Relaxed structures: P42/mnm MoO2(100) on P2/c MgWO4(010)

5 cells of MoO2(100) on 3 of MgWO4(010), with [010] along [001]; the film is strained by +3.3% and −0.1% in the plane and −1.7% along its normal. The learned potential PET-MAD placed the film on the substrate, for up to three pairs of terminations. DFT then relaxed up to 6 Å on each side of the interface, with the rest of the substrate held and the rest of the film rigid, and the same atoms of each slab alone.

The interface (24 Mg, 25 Mo, 146 O and 24 W atoms), relaxed in r2SCAN+rVV10:
219
Lattice="0.0375 4.9075 0 -13.974 0 0 0 0 48" pbc="T T F"
O -10.507 2.796 6.817
O -5.849 2.796 6.817
O -1.191 2.796 6.817
O -12.739 4.578 6.813
O -8.081 4.578 6.813
O -3.423 4.578 6.813
Mg -9.313 1.234 7.362
Mg -4.655 1.234 7.362
Mg 0.003 1.234 7.362
W -11.625 3.686 7.875
W -6.967 3.686 7.875
W -2.309 3.686 7.875
O -10.621 0.274 8.396
O -5.963 0.274 8.396
O -1.305 0.274 8.396
O -12.662 2.193 8.397
O -8.004 2.193 8.397
O -3.346 2.193 8.397
O -10.602 2.739 9.579
O -5.944 2.739 9.579
O -1.286 2.739 9.579
O -12.637 4.63 9.576
O -7.979 4.63 9.576
O -3.321 4.63 9.576
W -11.635 1.23 10.046
W -6.977 1.23 10.046
W -2.319 1.23 10.046
Mg -9.288 3.682 10.839
Mg -4.63 3.682 10.839
Mg 0.028 3.682 10.839
O -10.448 0.475 11.149
O -5.79 0.475 11.149
O -1.132 0.475 11.149
O -12.828 1.978 11.147
O -8.17 1.978 11.147
O -3.512 1.978 11.147
O -10.42 2.936 12.508
O -5.762 2.936 12.508
O -1.104 2.936 12.508
O -12.813 4.426 12.508
O -8.155 4.426 12.508
O -3.497 4.426 12.508
Mg -9.307 1.227 12.785
Mg -4.649 1.227 12.785
Mg 0.009 1.227 12.785
W -11.617 3.681 13.617
W -6.959 3.681 13.617
W -2.301 3.681 13.617
O -10.629 0.318 14.044
O -5.971 0.318 14.044
O -1.313 0.318 14.044
O -12.642 2.136 14.044
O -7.984 2.136 14.044
O -3.326 2.136 14.044
O -10.61 2.771 15.255
O -5.952 2.771 15.255
O -1.294 2.771 15.255
O -12.624 4.59 15.255
O -7.966 4.59 15.255
O -3.308 4.59 15.255
W -11.636 1.227 15.682
W -6.978 1.227 15.682
W -2.32 1.227 15.682
Mg -9.288 3.681 16.514
Mg -4.63 3.681 16.514
Mg 0.028 3.681 16.514
O -10.439 0.482 16.791
O -5.781 0.482 16.791
O -1.123 0.482 16.791
O -12.832 1.972 16.791
O -8.174 1.972 16.791
O -3.516 1.972 16.791
O -10.42 2.936 18.159
O -5.762 2.936 18.159
O -1.104 2.936 18.159
O -12.813 4.426 18.159
O -8.155 4.426 18.159
O -3.497 4.426 18.159
Mg -9.307 1.227 18.436
Mg -4.649 1.227 18.436
Mg 0.009 1.227 18.436
W -11.617 3.681 19.268
W -6.959 3.681 19.268
W -2.301 3.681 19.268
O -10.629 0.318 19.695
O -5.971 0.318 19.695
O -1.313 0.318 19.695
O -12.642 2.136 19.695
O -7.984 2.136 19.695
O -3.326 2.136 19.695
O -10.61 2.771 20.906
O -5.952 2.771 20.906
O -1.294 2.771 20.906
O -12.624 4.59 20.906
O -7.966 4.59 20.906
O -3.308 4.59 20.906
W -11.636 1.227 21.334
W -6.978 1.227 21.334
W -2.32 1.227 21.334
Mg -9.288 3.681 22.165
Mg -4.63 3.681 22.165
Mg 0.028 3.681 22.165
O -10.439 0.482 22.443
O -5.781 0.482 22.443
O -1.123 0.482 22.443
O -12.832 1.972 22.443
O -8.174 1.972 22.443
O -3.516 1.972 22.443
O -10.395 2.959 23.8
O -5.743 2.953 23.828
O -12.792 4.442 23.773
O -8.127 4.449 23.812
O -1.134 2.886 23.866
O -3.492 4.419 23.864
Mg -13.941 1.215 24.096
Mg -9.287 1.243 24.08
Mg -4.682 1.229 24.141
W -11.594 3.719 24.893
W -6.955 3.693 24.935
W -2.333 3.634 24.964
O -12.63 2.197 25.302
O -7.98 2.154 25.32
O -5.946 0.297 25.432
O -1.288 0.251 25.377
O -10.584 0.351 25.354
O -3.378 2.131 25.518
O -12.592 4.637 26.475
O -1.27 2.699 26.623
O -10.589 2.815 26.552
O -6 2.759 26.562
O -3.205 4.474 26.645
O -7.974 4.574 26.572
W -7.078 1.248 27.041
W -11.601 1.282 26.971
W -2.152 1.1 27.076
Mg -4.383 3.127 27.543
Mg -13.812 3.649 27.61
Mg -9.271 3.698 27.871
O -8.371 1.945 27.966
O -12.84 1.994 27.968
O -0.895 0.453 28.145
O -10.666 0.522 28.305
O -3.316 1.566 28.339
O -5.984 0.874 28.425
O -4.76 3.679 29.337
O -7.791 4.223 29.36
O -13.106 4.029 29.495
O -10.229 3.427 29.637
O -2.041 3.829 29.637
Mo -11.415 4.802 30.328
Mo -6.024 4.892 30.278
Mo -0.608 4.684 30.37
Mo -3.613 4.78 30.448
Mo -9.043 4.665 30.679
O -13.136 1.046 31.184
O -1.999 1.005 31.205
O -7.545 1.037 31.277
O -4.86 1.137 31.346
O -10.343 1.123 31.374
O -6.228 3.571 31.713
O -0.602 3.484 31.82
O -11.745 3.601 31.805
O -3.502 3.5 31.856
O -9.01 3.42 32.022
Mo -13.079 2.365 32.715
Mo -7.439 2.359 32.785
Mo -4.97 2.433 32.795
Mo -2.001 2.377 32.778
Mo -10.574 2.39 32.867
O -11.844 1.242 33.825
O -8.999 1.34 33.776
O -3.414 1.327 33.763
O -0.659 1.286 33.753
O -6.214 1.263 33.852
O -13.17 3.731 34.187
O -10.415 3.728 34.241
O -7.564 3.742 34.198
O -2.006 3.722 34.173
O -4.822 3.755 34.209
Mo -11.788 4.816 35.202
Mo -8.994 4.816 35.202
Mo -6.199 4.816 35.202
Mo -3.404 4.816 35.202
Mo -0.609 4.816 35.202
O -13.22 0.95 36.27
O -10.425 0.95 36.27
O -7.63 0.95 36.27
O -4.836 0.95 36.27
O -2.041 0.95 36.27
O -11.808 3.412 36.597
O -9.013 3.412 36.597
O -6.218 3.412 36.597
O -3.424 3.412 36.597
O -0.629 3.412 36.597
Mo -13.208 2.347 37.577
Mo -10.413 2.347 37.577
Mo -7.618 2.347 37.577
Mo -4.823 2.347 37.577
Mo -2.029 2.347 37.577
O -11.812 1.322 38.727
O -9.017 1.322 38.727
O -6.222 1.322 38.727
O -3.427 1.322 38.727
O -0.633 1.322 38.727
O -13.191 3.695 39.103
O -10.396 3.695 39.103
O -7.601 3.695 39.103
O -4.806 3.695 39.103
O -2.011 3.695 39.103
Mo -11.792 4.84 39.954
Mo -8.997 4.84 39.954
Mo -6.202 4.84 39.954
Mo -3.408 4.84 39.954
Mo -0.613 4.84 39.954
O -13.23 0.112 41.252
O -10.435 0.112 41.252
O -7.64 0.112 41.252
O -4.846 0.112 41.252
O -2.051 0.112 41.252

The strained slab of P42/mnm MoO2(100) alone (25 Mo and 50 O atoms), relaxed in r2SCAN+rVV10:
75
Lattice="0.0375 4.9075 0 -13.974 0 0 0 0 25.6" pbc="T T F"
O -1.931 4.727 6.735
O -7.473 4.766 6.686
O -13.004 4.593 6.786
O -10.33 4.44 6.882
O -4.666 4.052 7.159
Mo -6.181 4.817 8.02
Mo -0.5 0 8.063
Mo -3.175 4.789 8.095
Mo -8.867 4.878 8.063
Mo -11.718 4.81 8.18
O -4.719 1.068 8.799
O -10.303 1.114 8.889
O -13.116 1.175 8.872
O -7.538 1.159 8.889
O -1.869 1.166 8.896
O -8.898 3.543 9.308
O -0.488 3.561 9.335
O -11.673 3.433 9.407
O -6.16 3.519 9.366
O -3.238 3.465 9.426
Mo -4.767 2.436 10.42
Mo -13.232 2.433 10.476
Mo -10.139 2.423 10.463
Mo -7.546 2.419 10.461
Mo -1.753 2.432 10.462
O -6.104 1.332 11.427
O -11.685 1.391 11.4
O -3.304 1.366 11.383
O -8.876 1.309 11.482
O -0.502 1.299 11.49
O -13.077 3.798 11.816
O -10.257 3.8 11.799
O -7.487 3.787 11.83
O -4.693 3.784 11.782
O -1.867 3.79 11.831
Mo -11.663 4.857 12.85
Mo -8.868 4.857 12.85
Mo -6.073 4.857 12.85
Mo -3.278 4.857 12.85
Mo -0.483 4.857 12.85
O -13.094 0.991 13.918
O -10.299 0.991 13.918
O -7.505 0.991 13.918
O -4.71 0.991 13.918
O -1.915 0.991 13.918
O -11.682 3.453 14.245
O -8.887 3.453 14.245
O -6.093 3.453 14.245
O -3.298 3.453 14.245
O -0.503 3.453 14.245
Mo -13.082 2.388 15.225
Mo -10.287 2.388 15.225
Mo -7.492 2.388 15.225
Mo -4.697 2.388 15.225
Mo -1.903 2.388 15.225
O -11.686 1.363 16.375
O -8.891 1.363 16.375
O -6.096 1.363 16.375
O -3.301 1.363 16.375
O -0.507 1.363 16.375
O -13.065 3.736 16.752
O -10.27 3.736 16.752
O -7.475 3.736 16.752
O -4.68 3.736 16.752
O -1.885 3.736 16.752
Mo -11.666 4.881 17.603
Mo -8.871 4.881 17.603
Mo -6.077 4.881 17.603
Mo -3.282 4.881 17.603
Mo -0.487 4.881 17.603
O -13.104 0.153 18.901
O -10.309 0.153 18.901
O -7.514 0.153 18.901
O -4.72 0.153 18.901
O -1.925 0.153 18.901
